Relaxed crystal structures

LiAlSiTe4 (I-4), relaxed in r2SCAN+rVV10:
{"group": "I-4", "cell": {"a": 6.181, "c": 11.175}, "sites": [["Li", "2a", 0, 0, 0], ["Si", "2b", 0, 0, 0.5], ["Al", "2c", 0, 0.5, 0.25], ["Te", "8g", 0.2791, 0.2557, 0.1338]]}

K2BaSiTe4 (I-42m), relaxed in r2SCAN+rVV10:
{"group": "I-42m", "cell": {"a": 8.328, "c": 8.263}, "sites": [["Si", "2a", 0, 0, 0], ["Ba", "2b", 0, 0, 0.5], ["K", "4c", 0, 0.5, 0], ["Te", "8i", 0.1782, 0.1782, 0.1762]]}

Li2MgAl4Te8 (P-4), relaxed in r2SCAN+rVV10:
{"group": "P-4", "cell": {"a": 6.321, "c": 11.665}, "sites": [["Mg", "1a", 0, 0, 0], ["Al", "1b", 0, 0, 0.5], ["Al", "1c", 0.5, 0.5, 0], ["Al", "2g", 0, 0.5, 0.2671], ["Li", "2g", 0, 0.5, 0.7337], ["Te", "4h", 0.254, 0.2684, 0.1318], ["Te", "4h", 0.7381, 0.7553, 0.6136]]}

Li2CdAl4Te8 (C2), relaxed in r2SCAN+rVV10:
{"group": "C2", "cell": {"a": 8.898, "b": 11.758, "c": 8.882, "beta": 89.95}, "sites": [["Cd", "2a", 0, 0, 0], ["Al", "2a", 0, 0.4887, 0], ["Al", "2b", 0, 0.0121, 0.5], ["Al", "4c", 0.2391, 0.2499, 0.7454], ["Li", "4c", 0.2379, 0.25, 0.269], ["Te", "4c", 0.2658, 0.1323, 0.9994], ["Te", "4c", 0.0064, 0.8688, 0.2666], ["Te", "4c", 0.7426, 0.1134, 0.4839], ["Te", "4c", 0.5101, 0.8857, 0.7422]]}

Li2MgAl4Te8 (C2), relaxed in r2SCAN+rVV10:
{"group": "C2", "cell": {"a": 8.899, "b": 11.73, "c": 8.882, "beta": 90}, "sites": [["Mg", "2a", 0, 0, 0], ["Al", "2a", 0, 0.4875, 0], ["Al", "2b", 0, 0.012, 0.5], ["Al", "4c", 0.2392, 0.2495, 0.7448], ["Li", "4c", 0.2402, 0.2498, 0.267], ["Te", "4c", 0.2639, 0.1295, 0.9977], ["Te", "4c", 0.0078, 0.8707, 0.2641], ["Te", "4c", 0.7423, 0.1136, 0.4851], ["Te", "4c", 0.509, 0.8845, 0.7419]]}

LiMg2Al5Te10 (I-4), relaxed in r2SCAN+rVV10:
{"group": "I-4", "cell": {"a": 13.936, "c": 11.76}, "sites": [["Li", "2a", 0, 0, 0], ["Li", "2c", 0, 0.5, 0.25], ["Mg", "8g", 0.4002, 0.795, 0.0061], ["Al", "2b", 0, 0, 0.5], ["Al", "2d", 0, 0.5, 0.75], ["Al", "8g", 0.3975, 0.7974, 0.4922], ["Al", "8g", 0.1016, 0.1955, 0.251], ["Te", "8g", 0.1558, 0.0472, 0.1346], ["Te", "8g", 0.5581, 0.8473, 0.1379], ["Te", "8g", 0.9546, 0.6564, 0.1244], ["Te", "8g", 0.3588, 0.4479, 0.1352], ["Te", "8g", 0.7612, 0.2494, 0.1362]]}

NaLiMg4Al10Te20 (I-4), relaxed in r2SCAN+rVV10:
{"group": "I-4", "cell": {"a": 14.074, "c": 11.717}, "sites": [["Na", "2a", 0, 0, 0], ["Li", "2c", 0, 0.5, 0.25], ["Mg", "8g", 0.3979, 0.7942, 0.0054], ["Al", "2b", 0, 0, 0.5], ["Al", "2d", 0, 0.5, 0.75], ["Al", "8g", 0.3987, 0.8003, 0.4906], ["Al", "8g", 0.1042, 0.1978, 0.2535], ["Te", "8g", 0.1657, 0.0494, 0.146], ["Te", "8g", 0.5547, 0.8486, 0.1358], ["Te", "8g", 0.9537, 0.6573, 0.1247], ["Te", "8g", 0.3582, 0.4512, 0.1349], ["Te", "8g", 0.7643, 0.2489, 0.1335]]}

LiCd2Al5Te10 (I-4), relaxed in r2SCAN+rVV10:
{"group": "I-4", "cell": {"a": 13.925, "c": 11.8}, "sites": [["Li", "2a", 0, 0, 0], ["Li", "2c", 0, 0.5, 0.25], ["Cd", "8g", 0.4012, 0.7944, 0.0064], ["Al", "2b", 0, 0, 0.5], ["Al", "2d", 0, 0.5, 0.75], ["Al", "8g", 0.3973, 0.7976, 0.4924], ["Al", "8g", 0.1013, 0.1954, 0.2507], ["Te", "8g", 0.1558, 0.0475, 0.1339], ["Te", "8g", 0.5601, 0.8464, 0.1407], ["Te", "8g", 0.9563, 0.6563, 0.1258], ["Te", "8g", 0.3607, 0.4471, 0.1374], ["Te", "8g", 0.7624, 0.2494, 0.1381]]}

LiCd2Al5Te10 (P1), relaxed in r2SCAN+rVV10:
{"group": "P1", "cell": {"a": 11.47, "b": 11.47, "c": 11.474, "alpha": 105.39, "beta": 105.33, "gamma": 118.05}, "sites": [["Li", "1a", -0.0077, -0.0131, -0.0068], ["Li", "1a", 0.1488, 0.444, 0.1023], ["Cd", "1a", 0.7961, 0.3989, 0.2062], ["Cd", "1a", 0.2004, 0.6075, 0.7966], ["Cd", "1a", 0.6113, 0.8032, 0.4044], ["Cd", "1a", 0.3987, 0.1986, 0.5996], ["Al", "1a", 0.5073, 0.5023, 0.0027], ["Al", "1a", 0.2462, 0.749, 0.503], ["Al", "1a", 0.2956, 0.9022, 0.1965], ["Al", "1a", 0.6927, 0.087, 0.7961], ["Al", "1a", 0.0981, 0.2996, 0.4021], ["Al", "1a", 0.9033, 0.7036, 0.6027], ["Al", "1a", 0.4512, 0.3508, 0.3025], ["Al", "1a", 0.0454, 0.139, 0.698], ["Al", "1a", 0.6511, 0.9501, 0.0967], ["Al", "1a", 0.8543, 0.557, 0.9003], ["Te", "1a", 0.1766, 0.2701, 0.2077], ["Te", "1a", 0.9831, 0.6975, 0.4067], ["Te", "1a", 0.7863, 0.0995, 0.6102], ["Te", "1a", 0.5858, 0.4969, 0.8073], ["Te", "1a", 0.3869, 0.8997, 0.0093], ["Te", "1a", 0.0853, 0.9747, 0.7967], ["Te", "1a", 0.8686, 0.3683, 0.9856], ["Te", "1a", 0.692, 0.7788, 0.1921], ["Te", "1a", 0.4904, 0.1768, 0.3928], ["Te", "1a", 0.2914, 0.5775, 0.5911], ["Te", "1a", 0.7089, 0.9116, 0.891], ["Te", "1a", 0.4994, 0.3087, 0.0876], ["Te", "1a", 0.3171, 0.7283, 0.3004], ["Te", "1a", 0.1014, 0.1097, 0.4881], ["Te", "1a", 0.9014, 0.5086, 0.6851], ["Te", "1a", 0.0226, 0.8164, 0.11], ["Te", "1a", 0.821, 0.2129, 0.3139], ["Te", "1a", 0.6242, 0.6149, 0.5143], ["Te", "1a", 0.42, 0.0138, 0.7131], ["Te", "1a", 0.2286, 0.4156, 0.8994]]}

LiCd2Al5Te10 (C2), relaxed in r2SCAN+rVV10:
{"group": "C2", "cell": {"a": 19.627, "b": 11.674, "c": 13.821, "beta": 134.2}, "sites": [["Li", "4c", 0.1026, 0.8984, 0.049], ["Cd", "4c", 0.3993, -0.0003, 0.6001], ["Cd", "4c", 0.803, -0.0011, 0.2009], ["Al", "2a", 0, 0.5022, 0], ["Al", "2b", 0, 0.7542, 0.5], ["Al", "4c", 0.4005, 0.4989, 0.6015], ["Al", "4c", 0.8059, 0.5107, 0.2056], ["Al", "4c", 0.1006, 0.2439, 0.9039], ["Al", "4c", 0.2077, 0.746, 0.3122], ["Te", "4c", 0.1562, 0.1261, 0.1086], ["Te", "4c", 0.5553, 0.1445, 0.7111], ["Te", "4c", 0.9612, 0.1373, 0.3136], ["Te", "4c", 0.357, 0.1382, 0.9066], ["Te", "4c", 0.7634, 0.1362, 0.5208], ["Te", "4c", 0.0593, 0.8655, 0.2133], ["Te", "4c", 0.4497, 0.8626, 0.8109], ["Te", "4c", 0.8464, 0.8627, 0.4066], ["Te", "4c", 0.2536, 0.8664, 0.0157], ["Te", "4c", 0.6445, 0.8638, 0.6069]]}
